Relaxed surfaces of Sb3TeSe3 (I-43m)

Miller indices refer to the conventional cell with roughly a = 11.9 Å. A slab's termination, or an adsorbate's site, needn't be the most stable one. Unless it was free, the lattice is the bulk crystal's, which may come from another functional.

A (110) slab with Sb2Se6 beyond the crystal's formula (Sb38Se42Te12), relaxed in r2SCAN+rVV10:
92
Lattice="11.7795 0 0 0 16.6587 0 0 0 30.9387" pbc="T T F"
Se 7.005 6.257 7.341
Sb 7.12 8.296 8.926
Te 10.319 8.242 9.024
Te 4.748 0.016 9.071
Sb 7.175 4.461 9.191
Sb 1.852 0.013 9.335
Se 10.359 4.151 9.309
Se 4.49 4.167 9.403
Se 10.453 0.244 9.472
Se 4.428 8.15 9.478
Se 1.83 14.553 10.863
Sb 10.381 6.174 10.983
Se 1.811 1.956 11.061
Sb 4.529 2.132 11.149
Se 7.375 6.325 11.102
Sb 10.155 10.219 11.131
Sb 10.393 2.212 11.213
Se 7.543 10.519 11.239
Sb 4.529 14.594 11.173
Sb 10.322 14.949 11.247
Sb 4.363 10.112 11.265
Se 7.638 14.728 11.391
Se 7.645 2.028 11.466
Sb 4.45 6.194 11.481
Se 1.585 6.277 11.48
Se 1.663 10.196 11.462
Se 10.393 8.516 13.1
Se 4.557 16.349 13.111
Sb 1.477 8.249 13.202
Sb 7.239 4.233 13.344
Sb 7.496 12.314 13.329
Sb 7.522 16.589 13.342
Se 4.3 12.555 13.449
Se 4.21 3.906 13.522
Te 4.597 8.428 13.477
Se 10.161 12.44 13.493
Sb 1.605 12.634 13.533
Te 10.511 16.537 13.502
Sb 1.405 3.905 13.562
Se 10.004 4.297 13.561
Te 1.276 1.796 15.469
Sb 4.49 1.884 15.469
Se 7.128 2.226 15.469
Se 1.362 5.762 15.469
Sb 9.943 6.137 15.469
Te 7.102 6.357 15.469
Te 7.337 10.278 15.469
Sb 10.23 10.589 15.469
Se 1.536 10.805 15.469
Se 7.331 14.412 15.469
Sb 4.561 14.483 15.469
Te 1.446 14.737 15.469
Sb 1.405 3.905 17.377
Se 4.21 3.906 17.416
Se 10.004 4.297 17.377
Se 10.161 12.44 17.446
Sb 1.605 12.634 17.405
Te 10.511 16.537 17.437
Te 4.597 8.428 17.461
Se 4.3 12.555 17.49
Sb 7.239 4.233 17.595
Sb 7.496 12.314 17.609
Sb 7.522 16.589 17.597
Sb 1.477 8.249 17.736
Se 10.393 8.516 17.839
Se 4.557 16.349 17.828
Se 7.645 2.028 19.472
Sb 4.45 6.194 19.457
Se 1.585 6.277 19.458
Se 1.663 10.196 19.476
Se 7.638 14.728 19.548
Sb 10.393 2.212 19.725
Sb 4.363 10.112 19.674
Se 7.543 10.519 19.7
Sb 10.322 14.949 19.692
Sb 4.529 2.132 19.79
Se 7.375 6.325 19.837
Sb 10.155 10.219 19.807
Sb 4.529 14.594 19.765
Se 1.811 1.956 19.878
Sb 10.381 6.174 19.956
Se 1.83 14.553 20.076
Se 10.453 0.244 21.467
Se 4.49 4.167 21.536
Se 4.428 8.15 21.46
Sb 1.852 0.013 21.604
Se 10.359 4.151 21.63
Sb 7.175 4.461 21.748
Te 4.748 0.016 21.867
Te 10.319 8.242 21.915
Sb 7.12 8.296 22.012
Se 7.005 6.257 23.598

A (110) slab with Sb2Se8 beyond the crystal's formula (Sb38Se44Te12), relaxed in r2SCAN+rVV10:
94
Lattice="11.7795 0 0 0 16.6587 0 0 0 30.9387" pbc="T T F"
Se 7.467 6.269 7.262
Sb 7.592 8.172 9.005
Te 4.656 0.111 9.074
Sb 7.697 4.434 9.091
Te 10.39 8.502 9.061
Se 4.49 4.203 9.308
Se 10.355 4.396 9.284
Sb 1.594 0.039 9.362
Se 4.259 8.043 9.394
Se 10.206 12.597 9.372
Se 10.465 16.554 9.48
Se 1.764 14.586 10.876
Se 1.665 2.028 11.043
Se 7.482 6.307 11.03
Sb 4.437 2.191 11.052
Sb 4.426 6.134 11.141
Sb 4.215 10.016 11.137
Sb 10.104 10.655 11.075
Sb 10.428 6.2 11.183
Sb 10.334 14.514 11.219
Sb 4.419 14.773 11.208
Sb 10.323 1.874 11.35
Se 7.466 10.461 11.307
Se 7.57 2.019 11.444
Se 7.655 14.704 11.382
Se 1.548 6.229 11.516
Se 1.536 10.139 11.489
Se 4.444 16.472 13.147
Se 10.105 4.282 13.32
Sb 1.58 8.236 13.288
Sb 7.419 12.246 13.332
Sb 7.569 16.507 13.311
Te 4.567 8.476 13.414
Sb 1.381 4.006 13.517
Sb 7.389 4.165 13.481
Se 10.33 8.34 13.474
Se 10.031 12.497 13.534
Sb 1.554 12.62 13.541
Se 4.194 12.615 13.454
Te 10.421 0.11 13.583
Se 4.154 4 13.569
Te 1.32 1.813 15.469
Sb 4.191 2.133 15.469
Se 7.334 2.388 15.469
Se 1.423 5.841 15.469
Te 7.22 6.4 15.469
Sb 10.122 6.473 15.469
Te 7.257 10.239 15.469
Sb 10.167 10.383 15.469
Se 1.453 10.764 15.469
Sb 4.46 14.55 15.469
Se 7.268 14.483 15.469
Te 1.32 14.729 15.469
Te 10.421 0.11 17.356
Sb 1.381 4.006 17.421
Se 4.154 4 17.369
Se 10.031 12.497 17.405
Sb 1.554 12.62 17.397
Sb 7.389 4.165 17.458
Se 10.33 8.34 17.464
Te 4.567 8.476 17.524
Se 4.194 12.615 17.484
Se 10.105 4.282 17.619
Sb 7.419 12.246 17.606
Sb 7.569 16.507 17.628
Sb 1.58 8.236 17.651
Se 4.444 16.472 17.792
Se 1.548 6.229 19.423
Se 7.57 2.019 19.495
Se 1.536 10.139 19.45
Sb 10.323 1.874 19.589
Se 7.466 10.461 19.632
Se 7.655 14.704 19.557
Sb 10.334 14.514 19.719
Sb 4.419 14.773 19.731
Sb 4.426 6.134 19.798
Sb 10.428 6.2 19.755
Sb 4.215 10.016 19.802
Se 1.665 2.028 19.896
Sb 4.437 2.191 19.886
Se 7.482 6.307 19.909
Sb 10.104 10.655 19.864
Se 1.764 14.586 20.062
Se 4.259 8.043 21.545
Se 10.465 16.554 21.458
Sb 1.594 0.039 21.576
Se 4.49 4.203 21.63
Se 10.206 12.597 21.567
Se 10.355 4.396 21.655
Sb 7.697 4.434 21.848
Te 4.656 0.111 21.865
Sb 7.592 8.172 21.933
Te 10.39 8.502 21.877
Se 7.467 6.269 23.677

A (110) slab with Sb2Se6 beyond the crystal's formula (Sb20Se24Te6), relaxed in r2SCAN+rVV10:
50
Lattice="10.2013 0 0 -3.4004 9.6179 0 0 0 30.4561" pbc="T T F"
Se 2.678 0.609 7.258
Se -0.318 2.728 7.258
Sb 7.983 3.761 8.791
Se 6.104 8.632 8.811
Sb 0.885 8.78 8.791
Sb 0.891 1.26 8.945
Se 6.055 1.045 9.09
Se -1.033 6.058 9.09
Sb 7.479 7.142 10.732
Sb 4.24 9.432 10.732
Te 5.632 4.916 10.782
Te 2.758 6.948 10.782
Se 8.971 2.673 10.975
Se -0.471 9.349 10.975
Sb 7.273 3.742 12.723
Sb 1.103 8.104 12.723
Te 2.511 3.551 12.801
Se 5.917 0.634 13.144
Sb 0.865 1.223 13.143
Se -1.375 5.79 13.144
Se 5.859 8.286 13.603
Se 2.485 0.122 14.906
Se -0.714 2.384 14.906
Sb 4.047 2.271 15.069
Sb 0.792 4.572 15.069
Sb 7.447 7.079 15.387
Sb 4.192 9.381 15.387
Se 5.886 4.931 15.55
Se 2.687 7.193 15.55
Se 2.458 3.477 16.854
Se 5.426 0.981 17.312
Se -0.884 5.443 17.312
Sb 4.265 6.032 17.313
Sb 7.904 3.296 17.733
Te 5.911 8.36 17.655
Sb 0.472 8.551 17.733
Se 6.33 4.54 19.482
Se 2.171 7.482 19.482
Te 2.231 0.107 19.674
Te -0.643 2.139 19.674
Sb 4.079 2.333 19.725
Sb 0.84 4.623 19.725
Se 5.768 1.249 21.366
Se -0.745 5.854 21.366
Sb 4.291 6.069 21.511
Se 2.703 3.823 21.645
Sb 7.686 3.972 21.665
Sb 1.183 8.57 21.665
Se 6.079 5.418 23.198
Se 3.082 7.537 23.198

A (110) slab with SbSe3Te beyond the crystal's formula (Sb46Se48Te16), relaxed in r2SCAN+rVV10:
110
Lattice="11.7795 0 0 0 16.6587 0 0 0 35.4813" pbc="T T F"
Te 9.852 0 7.019
Se 4.428 0 7.618
Sb 10.086 1.92 9.048
Sb 10.086 14.739 9.048
Sb 4.284 1.85 9.412
Se 7.534 2.181 9.359
Se 7.534 14.478 9.359
Sb 4.284 14.809 9.412
Se 1.651 1.971 9.625
Se 1.651 14.688 9.625
Se 10.375 0 10.97
Sb 1.423 0 11.404
Sb 7.575 3.914 11.354
Sb 7.575 12.744 11.354
Te 4.566 0 11.565
Se 10.2 3.947 11.617
Sb 1.629 4.381 11.65
Se 4.254 4.544 11.573
Se 4.254 12.115 11.573
Sb 1.629 12.278 11.65
Se 10.2 12.712 11.617
Te 7.218 2.04 13.424
Te 7.218 14.619 13.424
Sb 10.265 2.08 13.531
Se 1.401 2.467 13.512
Se 1.401 14.192 13.512
Sb 10.265 14.579 13.531
Sb 4.369 6.302 13.566
Te 1.318 6.454 13.624
Te 1.318 10.205 13.624
Sb 4.369 10.357 13.566
Se 7.229 6.09 13.754
Se 7.229 10.569 13.754
Te 10.341 8.329 15.428
Te 4.668 0 15.467
Se 4.235 4.425 15.538
Se 4.235 12.234 15.538
Sb 1.657 0 15.614
Se 10.11 3.932 15.589
Sb 7.278 4.165 15.57
Sb 1.404 4.326 15.627
Sb 7.387 8.329 15.608
Sb 1.404 12.333 15.627
Sb 7.278 12.494 15.57
Se 10.11 12.727 15.589
Se 10.543 0 15.969
Se 4.452 8.329 16.022
Se 1.769 1.985 17.469
Se 1.769 14.674 17.469
Sb 4.567 2.037 17.583
Se 7.541 6.308 17.638
Sb 10.309 6.322 17.575
Sb 10.309 10.336 17.575
Se 7.541 10.351 17.638
Sb 4.567 14.621 17.583
Se 1.651 6.308 17.843
Se 1.651 10.351 17.843
Sb 10.456 2.037 17.898
Sb 4.419 6.322 17.906
Sb 4.419 10.336 17.906
Sb 10.456 14.621 17.898
Se 7.659 1.985 18.012
Se 7.659 14.674 18.012
Se 4.654 0 19.512
Se 10.342 8.329 19.459
Sb 7.547 0 19.867
Se 4.221 3.932 19.893
Sb 1.388 4.165 19.911
Sb 7.294 4.326 19.855
Se 10.124 4.425 19.943
Sb 1.497 8.329 19.874
Se 10.124 12.234 19.943
Sb 7.294 12.333 19.855
Sb 1.388 12.494 19.911
Se 4.221 12.727 19.893
Te 10.558 0 20.014
Te 4.452 8.329 20.053
Se 1.339 6.09 21.727
Se 1.339 10.569 21.727
Sb 10.259 6.302 21.915
Te 7.207 6.454 21.858
Te 7.207 10.205 21.858
Sb 10.259 10.357 21.915
Sb 4.375 2.08 21.951
Se 7.29 2.467 21.969
Se 7.29 14.192 21.969
Sb 4.375 14.579 21.951
Te 1.328 2.04 22.058
Te 1.328 14.619 22.058
Sb 7.518 4.381 23.832
Sb 7.518 12.278 23.832
Te 10.455 0 23.916
Se 4.31 3.947 23.864
Se 10.144 4.544 23.909
Se 10.144 12.115 23.909
Se 4.31 12.712 23.864
Sb 7.313 0 24.077
Sb 1.686 3.914 24.128
Sb 1.686 12.744 24.128
Se 4.485 0 24.511
Se 7.541 1.971 25.856
Se 7.541 14.688 25.856
Sb 10.174 1.85 26.069
Se 1.644 2.181 26.122
Se 1.644 14.478 26.122
Sb 10.174 14.809 26.069
Sb 4.196 1.92 26.433
Sb 4.196 14.739 26.433
Se 10.317 0 27.863
Te 3.962 0 28.463

A (110) slab with Sb2Se4 beyond the crystal's formula (Sb14Se16Te4), relaxed in r2SCAN+rVV10:
34
Lattice="10.2013 0 0 -3.4004 9.6179 0 0 0 26.6542" pbc="T T F"
Sb 7.957 3.818 7.241
Se -0.918 6.009 7.34
Te 5.773 4.502 8.836
Sb -2.436 7.141 9.129
Se 8.964 2.337 9.197
Se -0.729 9.274 9.239
Sb 7.489 3.524 11.021
Te 2.712 3.702 11.001
Se -1.308 5.897 11.145
Sb 0.906 1.374 11.152
Se 5.825 0.856 11.297
Sb 0.587 8.518 11.343
Se 5.972 8.483 11.576
Se 2.537 0.259 13.119
Se -0.631 2.534 13.067
Sb 4.381 2.429 13.209
Sb 1.081 4.685 13.238
Sb 7.631 0.131 13.446
Sb 7.457 7.39 13.416
Se 2.798 7.287 13.535
Se 6 5.058 13.587
Se 2.607 3.65 15.078
Sb 1.035 8.202 15.311
Se 5.667 0.968 15.357
Se -0.805 5.541 15.509
Sb 4.394 6.121 15.502
Sb 7.627 3.426 15.633
Te 5.986 8.6 15.653
Se 2.186 7.213 17.415
Se 6.017 4.422 17.457
Sb 0.744 4.893 17.525
Te 9.121 2.135 17.819
Se -0.829 5.947 19.314
Sb 7.749 3.965 19.413

A (100) slab with CO2H added as an adsorbate (CHO2Sb24Se24Te8), relaxed in RPBE with the first 30 atoms held:
60
Lattice="12.2362 0 0 0 12.2362 0 0 0 23.8041" pbc="T T F"
Se 1.883 1.883 5.879
Te 4.72 4.72 5.923
Te 7.517 7.517 5.923
Se 10.354 10.354 5.879
Sb 4.536 1.816 6.135
Sb 1.816 4.536 6.135
Sb 10.42 7.7 6.135
Sb 7.7 10.42 6.135
Se 7.895 1.409 6.402
Sb 10.568 1.668 6.411
Se 10.827 4.341 6.402
Se 1.409 7.895 6.402
Sb 1.668 10.568 6.411
Se 4.341 10.827 6.402
Se 4.805 1.81 8.846
Se 1.81 4.805 8.846
Se 10.427 7.431 8.846
Se 7.431 10.427 8.846
Sb 7.686 1.481 9.108
Sb 10.755 4.551 9.108
Sb 4.726 4.726 9.137
Sb 7.51 7.51 9.137
Sb 1.481 7.686 9.108
Sb 4.551 10.755 9.108
Te 10.796 1.441 9.196
Te 1.441 10.796 9.196
Se 7.852 4.384 9.374
Se 4.384 7.852 9.374
Se 4.384 4.384 11.93
Se 7.852 7.852 11.93
Te 1.016 2.065 12.214
Sb 1.217 6.418 12.176
Sb 8.038 10.628 12.283
Sb 3.863 1.817 12.371
Te 11.256 10.481 12.42
Se 5.249 10.621 12.403
Se 7.481 1.717 12.539
Sb 4.997 8.021 12.462
Sb 7.413 4.495 12.578
Sb 10.868 7.415 12.942
Se 2.214 8.749 12.986
Se 10.251 4.55 13.06
Se 8.176 10.44 14.931
Sb 1.152 1.663 15.022
Se 3.787 1.949 14.995
Sb 7.411 1.596 15.195
Sb 10.811 10.549 15.178
Te 6.927 4.391 15.481
Sb 2.125 7.722 15.451
Te 5.247 7.73 15.543
Se 11.388 7.909 15.586
Sb 10.316 4.293 15.72
Se 9.977 1.678 15.875
Se 0.721 4.035 16.015
Sb 4.678 10.346 16.496
Se 2.127 9.879 16.943
C 5.333 9.797 18.627
O 6.693 9.978 18.711
O 4.64 9.46 19.557
H 6.951 9.765 19.636

A (100) slab with N added as an adsorbate (NSb24Se24Te8), relaxed in RPBE with the first 30 atoms held:
57
Lattice="12.2362 0 0 0 12.2362 0 0 0 23.8041" pbc="T T F"
Se 1.883 1.883 5.879
Te 4.72 4.72 5.923
Te 7.517 7.517 5.923
Se 10.354 10.354 5.879
Sb 4.536 1.816 6.135
Sb 1.816 4.536 6.135
Sb 10.42 7.7 6.135
Sb 7.7 10.42 6.135
Se 7.895 1.409 6.402
Sb 10.568 1.668 6.411
Se 10.827 4.341 6.402
Se 1.409 7.895 6.402
Sb 1.668 10.568 6.411
Se 4.341 10.827 6.402
Se 4.805 1.81 8.846
Se 1.81 4.805 8.846
Se 10.427 7.431 8.846
Se 7.431 10.427 8.846
Sb 7.686 1.481 9.108
Sb 10.755 4.551 9.108
Sb 4.726 4.726 9.137
Sb 7.51 7.51 9.137
Sb 1.481 7.686 9.108
Sb 4.551 10.755 9.108
Te 10.796 1.441 9.196
Te 1.441 10.796 9.196
Se 7.852 4.384 9.374
Se 4.384 7.852 9.374
Se 4.384 4.384 11.93
Se 7.852 7.852 11.93
Te 10.555 11.042 12.117
Sb 1.71 4.043 12.234
Sb 6.148 10.889 12.152
Te 1.835 1.03 12.281
Sb 10.479 8.181 12.255
Se 10.485 4.75 12.516
Sb 7.751 4.807 12.506
Sb 5.065 1.292 12.574
Se 7.804 1.951 12.75
Sb 4.339 7.3 12.673
Se 1.654 7.123 12.78
Se 4.059 9.949 13.458
Se 1.726 3.981 14.881
Se 10.396 8.238 14.889
Sb 10.65 10.899 14.943
Sb 2.045 1.346 15.073
Se 4.662 1.239 15.244
Sb 10.584 4.643 15.189
Sb 7.979 1.719 15.444
Te 7.793 5.077 15.459
Sb 1.506 7.327 15.533
Se 8.163 11.295 15.628
Se 10.592 2.036 15.663
Te 4.357 6.514 15.652
Sb 4.71 9.917 16.214
Se 2 9.684 16.388
N 5.266 8.05 16.48
